Relaxed surfaces of FeCrPO5 (Pnma)

Miller indices refer to the conventional cell with roughly a = 7.3 Å, b = 6.4 Å, c = 7.4 Å. A slab's termination, or an adsorbate's site, needn't be the most stable one. Unless it was free, the lattice is the bulk crystal's, which may come from another functional.

A (001) slab with OH added as an adsorbate (4 Cr, 4 Fe, 1 H, 21 O and 4 P atoms, net moment 5 μB), relaxed in r2SCAN+U with the first 11 atoms held:
34
Lattice="6.3878 0 0 0 7.3016 0 0 0 21.6962" pbc="T T F"
O 0.319 6.376 5.939
O 2.868 6.374 5.936
Cr 4.787 6.147 6.308
O 4.788 4.401 6.712
P 1.594 6.454 6.802
O 1.596 0.435 7.632
Fe 3.263 3.59 7.715
Fe 6.312 3.588 7.716
O 1.595 5.192 7.742
O 4.788 2.096 7.767
O 4.78 6.891 8.004
P 4.786 0.922 8.74
O 1.594 2.915 8.703
Cr 1.593 1.093 9.431
O 3.561 4.576 9.586
O 6.014 4.571 9.59
O 3.56 1.022 9.667
O 6.014 1.016 9.665
Cr 1.594 4.731 9.765
P 4.786 4.618 10.517
O 1.593 6.563 10.477
O 4.787 5.912 11.325
O 1.595 1.531 11.395
Fe 3.232 0.004 11.499
Fe 6.344 0.003 11.503
O 4.78 3.437 11.476
O 1.599 4.077 11.568
P 1.59 2.776 12.368
O 4.785 0.824 12.541
Cr 4.8 2.489 13.066
O 0.342 2.641 13.224
O 2.835 2.638 13.234
O 4.767 2.813 14.792
H 3.839 2.851 15.069

A (001) slab with O added as an adsorbate (4 Cr, 4 Fe, 21 O and 4 P atoms, net moment 4 μB), relaxed in r2SCAN+U with the first 11 atoms held:
33
Lattice="6.3878 0 0 0 7.3016 0 0 0 21.6962" pbc="T T F"
O 0.319 6.376 5.939
O 2.868 6.374 5.936
Cr 4.787 6.147 6.308
O 4.788 4.401 6.712
P 1.594 6.454 6.802
O 1.596 0.435 7.632
Fe 3.263 3.59 7.715
Fe 6.312 3.588 7.716
O 1.595 5.192 7.742
O 4.788 2.096 7.767
O 4.78 6.891 8.004
P 4.787 0.92 8.742
O 1.594 2.906 8.708
Cr 1.594 1.099 9.444
O 3.557 4.623 9.54
O 6.018 4.625 9.539
O 3.562 1.008 9.677
O 6.015 1.004 9.672
Cr 1.594 4.708 9.742
O 1.593 6.546 10.442
P 4.788 4.58 10.473
O 4.79 3.352 11.33
O 4.787 5.856 11.339
Fe 3.193 7.185 11.45
O 1.594 1.507 11.476
O 1.595 4.056 11.542
Fe 6.381 7.192 11.453
P 1.595 2.796 12.418
O 4.785 0.753 12.463
Cr 4.789 2.511 13.078
O 0.338 2.736 13.281
O 2.852 2.736 13.28
O 4.788 0.789 13.923

A (001) slab with O added as an adsorbate (4 Cr, 4 Fe, 21 O and 4 P atoms, net moment 6 μB), relaxed in r2SCAN+U with the first 11 atoms held:
33
Lattice="6.3878 0 0 0 7.3016 0 0 0 21.6962" pbc="T T F"
O 0.319 6.376 5.939
O 2.868 6.374 5.936
Cr 4.787 6.147 6.308
O 4.788 4.401 6.712
P 1.594 6.454 6.802
O 1.596 0.435 7.632
Fe 3.263 3.59 7.715
Fe 6.312 3.588 7.716
O 1.595 5.192 7.742
O 4.788 2.096 7.767
O 4.78 6.891 8.004
P 4.786 0.923 8.74
O 1.594 2.915 8.697
Cr 1.594 1.093 9.424
O 3.563 4.546 9.615
O 6.013 4.545 9.616
O 3.56 1.024 9.666
O 6.015 1.018 9.663
Cr 1.594 4.735 9.769
P 4.787 4.623 10.547
O 1.594 6.567 10.48
O 4.788 5.948 11.304
O 1.593 1.535 11.367
Fe 3.234 0.026 11.506
Fe 6.34 0.028 11.507
O 4.786 3.482 11.558
O 1.594 4.086 11.567
P 1.593 2.774 12.343
O 4.786 0.843 12.569
Cr 4.786 2.496 13.154
O 0.347 2.619 13.193
O 2.838 2.618 13.195
O 4.788 2.713 14.687

A (001) slab with O2H added as an adsorbate (4 Cr, 4 Fe, 1 H, 22 O and 4 P atoms, net moment 5 μB), relaxed in r2SCAN+U with the first 11 atoms held:
35
Lattice="6.3878 0 0 0 7.3016 0 0 0 21.6962" pbc="T T F"
O 0.319 6.376 5.939
O 2.868 6.374 5.936
Cr 4.787 6.147 6.308
O 4.788 4.401 6.712
P 1.594 6.454 6.802
O 1.596 0.435 7.632
Fe 3.263 3.59 7.715
Fe 6.312 3.588 7.716
O 1.595 5.192 7.742
O 4.788 2.096 7.767
O 4.78 6.891 8.004
P 4.785 0.922 8.74
O 1.594 2.914 8.705
Cr 1.592 1.092 9.435
O 3.561 4.585 9.574
O 6.017 4.577 9.581
O 3.558 1.018 9.666
O 6.014 1.013 9.666
Cr 1.595 4.736 9.759
P 4.786 4.605 10.509
O 1.591 6.566 10.479
O 4.787 5.888 11.332
O 1.595 1.536 11.414
O 4.776 3.409 11.444
Fe 3.241 7.292 11.494
Fe 6.33 7.298 11.505
O 1.608 4.079 11.569
P 1.581 2.785 12.37
O 4.775 0.804 12.53
Cr 4.796 2.48 13.075
O 0.342 2.667 13.244
O 2.829 2.66 13.257
O 4.832 2.569 14.85
H 2.977 2.514 14.965
O 3.694 2.582 15.639

A (001) slab with O2H added as an adsorbate (4 Cr, 4 Fe, 1 H, 22 O and 4 P atoms, net moment 5 μB), relaxed in r2SCAN+U with the first 11 atoms held:
35
Lattice="6.3878 0 0 0 7.3016 0 0 0 21.6962" pbc="T T F"
O 0.319 6.376 5.939
O 2.868 6.374 5.936
Cr 4.787 6.147 6.308
O 4.788 4.401 6.712
P 1.594 6.454 6.802
O 1.596 0.435 7.632
Fe 3.263 3.59 7.715
Fe 6.312 3.588 7.716
O 1.595 5.192 7.742
O 4.788 2.096 7.767
O 4.78 6.891 8.004
P 4.786 0.921 8.739
O 1.593 2.912 8.704
Cr 1.593 1.091 9.431
O 3.561 4.584 9.585
O 6.014 4.584 9.589
O 3.559 1.017 9.665
O 6.014 1.011 9.664
Cr 1.594 4.728 9.769
P 4.786 4.602 10.521
O 1.592 6.557 10.484
O 1.599 1.524 11.393
O 4.78 3.381 11.425
O 4.784 5.877 11.364
Fe 3.236 7.297 11.489
Fe 6.333 7.297 11.499
O 1.597 4.068 11.573
P 1.577 2.764 12.368
O 4.779 0.851 12.515
Cr 4.781 2.514 13.077
O 0.332 2.626 13.222
O 2.813 2.632 13.253
O 4.584 4.175 14.338
H 3.606 4.221 14.362
O 4.8 2.872 14.882

A (001) slab with O2H added as an adsorbate (4 Cr, 4 Fe, 1 H, 22 O and 4 P atoms, net moment 5 μB), relaxed in r2SCAN+U with the first 11 atoms held:
35
Lattice="6.3878 0 0 0 7.3016 0 0 0 21.6962" pbc="T T F"
O 0.319 6.376 5.939
O 2.868 6.374 5.936
Cr 4.787 6.147 6.308
O 4.788 4.401 6.712
P 1.594 6.454 6.802
O 1.596 0.435 7.632
Fe 3.263 3.59 7.715
Fe 6.312 3.588 7.716
O 1.595 5.192 7.742
O 4.788 2.096 7.767
O 4.78 6.891 8.004
P 4.786 0.922 8.74
O 1.593 2.913 8.705
Cr 1.594 1.093 9.434
O 3.559 4.571 9.58
O 6.016 4.589 9.57
O 3.56 1.02 9.668
O 6.017 1.011 9.662
Cr 1.593 4.734 9.757
P 4.791 4.596 10.506
O 1.599 6.566 10.476
O 4.786 5.877 11.336
O 1.589 1.54 11.417
O 4.807 3.396 11.433
Fe 3.247 7.287 11.497
Fe 6.336 7.281 11.49
O 1.578 4.083 11.568
P 1.606 2.79 12.371
O 4.799 0.8 12.515
Cr 4.779 2.471 13.072
O 2.848 2.678 13.242
O 0.356 2.669 13.258
O 4.746 2.508 14.857
H 0.218 2.481 14.981
O 5.881 2.536 15.649

A (001) slab with OH added as an adsorbate (4 Cr, 4 Fe, 1 H, 21 O and 4 P atoms, net moment 5 μB), relaxed in r2SCAN+U with the first 11 atoms held:
34
Lattice="6.3878 0 0 0 7.3016 0 0 0 21.6962" pbc="T T F"
O 0.319 6.376 5.939
O 2.868 6.374 5.936
Cr 4.787 6.147 6.308
O 4.788 4.401 6.712
P 1.594 6.454 6.802
O 1.596 0.435 7.632
Fe 3.263 3.59 7.715
Fe 6.312 3.588 7.716
O 1.595 5.192 7.742
O 4.788 2.096 7.767
O 4.78 6.891 8.004
O 1.609 2.936 8.711
P 4.763 0.916 8.761
Cr 1.582 1.093 9.42
O 6.027 4.639 9.511
O 3.564 4.736 9.539
O 3.541 0.98 9.696
O 5.993 0.988 9.699
Cr 1.591 4.783 9.718
O 1.51 6.618 10.32
P 4.805 4.67 10.438
O 4.752 3.399 11.263
O 4.899 5.914 11.344
O 1.476 1.614 11.417
O 1.599 4.152 11.571
Fe 0.033 7.27 11.601
Fe 3.091 7.245 11.709
O 4.854 0.826 12.443
P 1.559 2.856 12.383
Cr 4.78 2.548 12.897
O 1.422 6.753 12.914
H 1.403 5.794 13.037
O 2.841 2.719 13.226
O 0.3 2.82 13.269

A (001) slab (4 Cr, 4 Fe, 20 O and 4 P atoms, net moment 4 μB), relaxed in r2SCAN+U with the first 11 atoms held:
32
Lattice="6.3878 0 0 0 7.3016 0 0 0 21.6962" pbc="T T F"
O 0.319 6.376 5.939
O 2.868 6.374 5.936
Cr 4.787 6.147 6.308
O 4.788 4.401 6.712
P 1.594 6.454 6.802
O 1.596 0.435 7.632
Fe 3.263 3.59 7.715
Fe 6.312 3.588 7.716
O 1.595 5.192 7.742
O 4.788 2.096 7.767
O 4.78 6.891 8.004
P 4.755 0.921 8.729
O 1.608 2.912 8.725
Cr 1.596 1.072 9.472
O 6.022 4.6 9.546
O 3.562 4.681 9.555
O 3.551 1.017 9.67
O 5.992 1.031 9.661
Cr 1.59 4.738 9.755
O 1.513 6.531 10.391
P 4.798 4.72 10.464
O 4.863 6.054 11.234
Fe 0 0.177 11.408
O 4.758 3.546 11.422
O 1.51 1.343 11.468
Fe 3.197 0.223 11.597
O 1.629 4.201 11.654
O 4.926 0.889 12.507
Cr 4.843 2.618 13.011
P 1.643 3.573 13.031
O 2.925 2.812 13.434
O 0.312 2.953 13.5

A (001) slab with O2H added as an adsorbate (4 Cr, 4 Fe, 1 H, 22 O and 4 P atoms, net moment 5 μB), relaxed in r2SCAN+U with the first 11 atoms held:
35
Lattice="6.3878 0 0 0 7.3016 0 0 0 21.6962" pbc="T T F"
O 0.319 6.376 5.939
O 2.868 6.374 5.936
Cr 4.787 6.147 6.308
O 4.788 4.401 6.712
P 1.594 6.454 6.802
O 1.596 0.435 7.632
Fe 3.263 3.59 7.715
Fe 6.312 3.588 7.716
O 1.595 5.192 7.742
O 4.788 2.096 7.767
O 4.78 6.891 8.004
O 1.58 2.935 8.707
P 4.806 0.916 8.757
Cr 1.612 1.098 9.426
O 3.544 4.61 9.543
O 6.007 4.757 9.511
O 3.583 0.984 9.701
O 6.038 0.985 9.678
Cr 1.587 4.784 9.723
P 4.787 4.667 10.44
O 1.652 6.616 10.394
O 4.913 3.395 11.262
O 4.695 5.91 11.343
O 1.73 1.634 11.386
O 1.504 4.149 11.547
Fe 0.04 7.261 11.646
Fe 3.162 7.266 11.632
P 1.635 2.873 12.354
O 4.745 0.823 12.463
Cr 4.813 2.552 12.896
O 1.76 6.753 12.919
O 0.395 2.627 13.248
O 2.914 2.856 13.214
H 1.389 0.897 14.116
O 1.971 0.115 14.181

A (001) slab with O2H added as an adsorbate (4 Cr, 4 Fe, 1 H, 22 O and 4 P atoms, net moment 5 μB), relaxed in r2SCAN+U with the first 11 atoms held:
35
Lattice="6.3878 0 0 0 7.3016 0 0 0 21.6962" pbc="T T F"
O 0.319 6.376 5.939
O 2.868 6.374 5.936
Cr 4.787 6.147 6.308
O 4.788 4.401 6.712
P 1.594 6.454 6.802
O 1.596 0.435 7.632
Fe 3.263 3.59 7.715
Fe 6.312 3.588 7.716
O 1.595 5.192 7.742
O 4.788 2.096 7.767
O 4.78 6.891 8.004
O 1.601 2.926 8.714
P 4.771 0.917 8.751
Cr 1.568 1.09 9.439
O 6.028 4.636 9.511
O 3.561 4.719 9.521
O 3.534 0.999 9.665
O 5.99 0.984 9.697
Cr 1.593 4.768 9.736
P 4.799 4.666 10.429
O 1.543 6.601 10.433
O 4.741 3.403 11.264
O 4.87 5.923 11.304
O 1.486 1.554 11.456
O 1.604 4.087 11.539
Fe 3.204 7.293 11.546
Fe 6.387 7.261 11.642
P 1.553 2.833 12.394
O 4.808 0.847 12.452
Cr 4.77 2.569 12.907
O 2.825 2.683 13.253
O 0.288 2.796 13.271
O 2.181 6.601 13.345
O 0.741 6.716 13.301
H 2.386 7.204 14.076

A (001) slab with O2H added as an adsorbate (4 Cr, 4 Fe, 1 H, 22 O and 4 P atoms, net moment 3 μB), relaxed in r2SCAN+U with the first 11 atoms held:
35
Lattice="6.3878 0 0 0 7.3016 0 0 0 21.6962" pbc="T T F"
O 0.319 6.376 5.939
O 2.868 6.374 5.936
Cr 4.787 6.147 6.308
O 4.788 4.401 6.712
P 1.594 6.454 6.802
O 1.596 0.435 7.632
Fe 3.263 3.59 7.715
Fe 6.312 3.588 7.716
O 1.595 5.192 7.742
O 4.788 2.096 7.767
O 4.78 6.891 8.004
P 4.767 0.915 8.749
O 1.586 2.933 8.712
Cr 1.583 1.104 9.437
O 3.544 4.691 9.494
O 6.013 4.691 9.517
O 3.537 0.991 9.663
O 5.991 0.972 9.706
Cr 1.585 4.778 9.734
P 4.77 4.655 10.427
O 1.526 6.627 10.444
O 4.777 3.341 11.191
O 1.609 1.603 11.413
O 4.749 5.86 11.355
O 1.681 4.129 11.543
Fe 6.38 7.296 11.508
Fe 3.226 7.292 11.584
O 4.896 0.838 12.417
P 1.646 2.854 12.363
Cr 4.855 2.57 12.863
O 0.596 6.475 13.042
O 2.91 2.702 13.24
O 0.378 2.776 13.241
O 1.938 6.839 13.347
H 1.825 0.321 13.912

A (001) slab with O2H added as an adsorbate (4 Cr, 4 Fe, 1 H, 22 O and 4 P atoms, net moment 5 μB), relaxed in r2SCAN+U with the first 11 atoms held:
35
Lattice="6.3878 0 0 0 7.3016 0 0 0 21.6962" pbc="T T F"
O 0.319 6.376 5.939
O 2.868 6.374 5.936
Cr 4.787 6.147 6.308
O 4.788 4.401 6.712
P 1.594 6.454 6.802
O 1.596 0.435 7.632
Fe 3.263 3.59 7.715
Fe 6.312 3.588 7.716
O 1.595 5.192 7.742
O 4.788 2.096 7.767
O 4.78 6.891 8.004
O 1.603 2.931 8.707
P 4.763 0.916 8.758
Cr 1.582 1.094 9.432
O 3.563 4.737 9.521
O 6.025 4.655 9.508
O 3.539 0.989 9.689
O 5.993 0.977 9.699
Cr 1.593 4.779 9.716
P 4.799 4.663 10.428
O 1.534 6.613 10.38
O 4.744 3.375 11.229
O 4.872 5.896 11.348
O 1.472 1.594 11.432
O 1.611 4.118 11.517
Fe 0.007 7.261 11.6
Fe 3.123 7.255 11.679
P 1.55 2.865 12.371
O 4.834 0.816 12.465
Cr 4.765 2.557 12.88
O 1.38 6.629 12.883
O 2.832 2.727 13.218
O 0.28 2.853 13.243
O 1.263 0.031 14.142
H 0.774 6.681 14.662

A (001) slab with O2H added as an adsorbate (4 Cr, 4 Fe, 1 H, 22 O and 4 P atoms, net moment 3 μB), relaxed in r2SCAN+U with the first 11 atoms held:
35
Lattice="6.3878 0 0 0 7.3016 0 0 0 21.6962" pbc="T T F"
O 0.319 6.376 5.939
O 2.868 6.374 5.936
Cr 4.787 6.147 6.308
O 4.788 4.401 6.712
P 1.594 6.454 6.802
O 1.596 0.435 7.632
Fe 3.263 3.59 7.715
Fe 6.312 3.588 7.716
O 1.595 5.192 7.742
O 4.788 2.096 7.767
O 4.78 6.891 8.004
P 4.809 0.916 8.748
O 1.601 2.932 8.71
Cr 1.604 1.104 9.434
O 3.561 4.66 9.511
O 6.034 4.672 9.504
O 3.587 0.98 9.709
O 6.041 0.998 9.657
Cr 1.605 4.781 9.733
P 4.799 4.66 10.429
O 1.658 6.628 10.426
O 4.801 3.379 11.243
O 4.805 5.907 11.295
O 1.585 1.627 11.413
Fe 3.216 0.017 11.506
Fe 6.368 0.029 11.604
O 1.539 4.155 11.595
O 4.73 0.836 12.432
P 1.567 2.835 12.401
H 1.271 5.394 12.658
Cr 4.745 2.563 12.904
O 1.18 6.302 13.065
O 2.527 6.719 13.116
O 0.296 2.734 13.257
O 2.836 2.793 13.258

A (001) slab with O2H added as an adsorbate (4 Cr, 4 Fe, 1 H, 22 O and 4 P atoms, net moment 5 μB), relaxed in r2SCAN+U with the first 11 atoms held:
35
Lattice="6.3878 0 0 0 7.3016 0 0 0 21.6962" pbc="T T F"
O 0.319 6.376 5.939
O 2.868 6.374 5.936
Cr 4.787 6.147 6.308
O 4.788 4.401 6.712
P 1.594 6.454 6.802
O 1.596 0.435 7.632
Fe 3.263 3.59 7.715
Fe 6.312 3.588 7.716
O 1.595 5.192 7.742
O 4.788 2.096 7.767
O 4.78 6.891 8.004
O 1.587 2.93 8.715
P 4.802 0.918 8.753
Cr 1.612 1.088 9.434
O 3.547 4.626 9.518
O 6.016 4.707 9.525
O 3.579 0.992 9.695
O 6.038 0.999 9.667
Cr 1.595 4.775 9.728
P 4.777 4.667 10.434
O 1.649 6.607 10.406
O 4.832 3.417 11.289
O 4.714 5.933 11.293
O 1.686 1.578 11.447
Fe 6.367 0.02 11.6
O 1.563 4.111 11.576
Fe 3.202 7.27 11.622
O 4.742 0.874 12.442
P 1.622 2.818 12.412
H 1.162 5.362 12.674
Cr 4.792 2.581 12.936
O 1.024 6.246 13.096
O 2.395 6.686 13.226
O 0.346 2.708 13.258
O 2.885 2.806 13.279

A (001) slab (4 Cr, 4 Fe, 20 O and 4 P atoms, net moment 4 μB), relaxed in r2SCAN+U with the first 11 atoms held:
32
Lattice="6.3878 0 0 0 7.3016 0 0 0 21.6962" pbc="T T F"
O 0.319 6.376 5.939
O 2.868 6.374 5.936
Cr 4.787 6.147 6.308
O 4.788 4.401 6.712
P 1.594 6.454 6.802
O 1.596 0.435 7.632
Fe 3.263 3.59 7.715
Fe 6.312 3.588 7.716
O 1.595 5.192 7.742
O 4.788 2.096 7.767
O 4.78 6.891 8.004
P 4.786 0.919 8.741
O 1.593 2.916 8.717
Cr 1.594 1.092 9.448
O 3.557 4.645 9.539
O 6.019 4.656 9.532
O 3.557 1 9.665
O 6.019 0.993 9.661
Cr 1.594 4.743 9.751
P 4.791 4.57 10.458
O 1.595 6.567 10.483
O 4.802 3.236 11.188
O 4.788 5.742 11.437
O 1.592 1.542 11.456
Fe 3.263 7.238 11.484
Fe 6.313 7.238 11.484
O 1.587 4.086 11.566
P 1.592 2.803 12.395
O 4.788 0.75 12.486
Cr 4.789 2.497 12.887
O 0.32 2.721 13.263
O 2.87 2.727 13.255
